Relaxed point defects in CrTaN2 (P63/mmc)

Each is one defect in a periodic cell, named by the atoms that it adds and removes. Nearby atoms may have rearranged, and its site needn't be the most stable one. Unless it was free, the lattice is the bulk crystal's, which may come from another functional.

One interstitial H atom (Cr6HN12Ta6), relaxed in r2SCAN with the lattice free:
25
Lattice="-4.4777 -2.5852 0 4.4777 -2.5852 0 0 0 10.309" pbc="T T T"
Cr -1.493 -2.586 0.019
Cr 1.492 -2.586 0.019
Cr 0 -0.001 0.016
N -2.987 -1.726 1.194
N 0 -1.722 1.194
N 2.987 -1.726 1.194
Ta 0 -3.448 2.56
Ta -1.493 -0.863 2.56
Ta 1.493 -0.863 2.56
N -2.987 -1.726 3.927
N 0 -1.722 3.927
N 2.987 -1.726 3.927
Cr -1.493 -2.586 5.101
Cr 1.492 -2.586 5.101
Cr 0 -0.001 5.104
N 0 -3.438 6.336
N -1.501 -0.868 6.336
N 1.501 -0.868 6.336
Ta 0 -1.78 7.715
Ta -2.937 -1.697 7.715
Ta 2.937 -1.697 7.715
H 0 -0.001 7.715
N 0 -3.438 9.093
N -1.501 -0.868 9.093
N 1.501 -0.868 9.093
